Relaxed structures: AgMnInTe3

In AgMnInTe3, every Te atom was replaced by S or Se. Each began in the structure of AgMnInTe3, and the atoms and the lattice relaxed within its symmetry.

AgMnInTe3 (P1), spin-polarized, relaxed in PBEsol:
12
Lattice="-5.8915 2.6491 4.2448 -1.6796 7.5695 -0.0001 -5.9013 -2.6491 -4.2449" pbc="T T T"
Te -5.975 0.029 -3.518
Mn -8.444 0.811 -2.807
Te -8.341 3.364 -2.154
In -4.121 0.464 -1.413
In -10.857 4.249 -1.414
Te -4.125 3.172 -0.678
Te -10.861 6.957 -0.678
Ag -11.78 0.019 -0.001
Ag -6.724 3.804 -0.001
Te -6.81 6.463 0.727
Mn -9.279 7.245 1.438
Te -7.497 2.229 2.091

AgMnInTe3 (P1), spin-polarized, relaxed in HSE06:
12
Lattice="-6.0352 2.6871 4.3268 -1.699 7.72 0.0036 -6.0585 -2.7235 -4.3225" pbc="T T T"
Ag -6.062 -2.701 -4.318
Te -6.052 0.04 -3.581
Mn -8.642 0.807 -2.863
Te -8.59 3.446 -2.168
In -4.214 0.45 -1.436
In -11.111 4.292 -1.432
Te -4.254 3.155 -0.709
Te -11.15 6.997 -0.705
Ag -6.9 3.865 0.008
Te -6.89 6.605 0.746
Mn -9.48 7.372 1.464
Te -7.729 2.292 2.155

AgMnInS3 (P1), spin-polarized, relaxed in r2SCAN:
12
Lattice="-5.3726 2.3948 3.8295 -1.5031 6.8726 0.0211 -5.3894 -2.441 -3.8116" pbc="T T T"
S -5.419 0.086 -3.13
Mn -7.712 0.705 -2.506
S -7.7 2.996 -1.897
In -3.763 0.388 -1.263
In -9.895 3.801 -1.243
S -3.698 2.783 -0.632
S -9.831 6.197 -0.613
Ag -10.707 -0.01 0.015
Ag -6.078 3.45 0.016
S -6.162 5.94 0.701
Mn -8.455 6.559 1.326
S -6.94 1.978 1.913

AgMnInS3 (P1), spin-polarized, relaxed in HSE06:
12
Lattice="-5.4064 2.4005 3.8516 -1.5073 6.9063 0.0178 -5.428 -2.4562 -3.8343" pbc="T T T"
S -5.427 0.095 -3.152
Mn -7.754 0.703 -2.525
S -7.764 3.019 -1.903
In -3.786 0.389 -1.271
In -9.957 3.814 -1.253
S -3.732 2.777 -0.643
S -9.902 6.203 -0.625
Ag -10.793 -0.027 0.017
Ag -6.13 3.454 0.017
S -6.17 5.977 0.7
Mn -8.497 6.584 1.326
S -7 1.994 1.931

AgMnInSe3 (P1), spin-polarized, relaxed in r2SCAN:
12
Lattice="-5.6181 2.4984 4.0109 -1.5691 7.1896 0.0134 -5.6444 -2.5527 -4.0005" pbc="T T T"
Se -5.664 0.065 -3.297
Mn -8.061 0.732 -2.638
Se -8.031 3.148 -2.002
In -3.932 0.411 -1.328
In -10.348 3.979 -1.316
Se -3.897 2.925 -0.659
Se -10.313 6.493 -0.648
Ag -11.231 -0.023 0.01
Ag -6.384 3.599 0.012
Se -6.435 6.186 0.716
Mn -8.833 6.853 1.374
Se -7.234 2.078 1.997

AgMnInSe3 (P1), spin-polarized, relaxed in HSE06:
12
Lattice="-5.6525 2.5068 4.0338 -1.575 7.2239 0.0125 -5.6813 -2.5678 -4.0225" pbc="T T T"
Se -5.673 0.072 -3.316
Mn -8.104 0.73 -2.656
Se -8.093 3.171 -2.007
In -3.953 0.411 -1.334
In -10.407 3.992 -1.323
Se -3.932 2.919 -0.668
Se -10.387 6.501 -0.656
Ag -11.315 -0.031 0.013
Ag -6.436 3.611 0.014
Se -6.446 6.222 0.718
Mn -8.877 6.879 1.378
Se -7.291 2.096 2.015
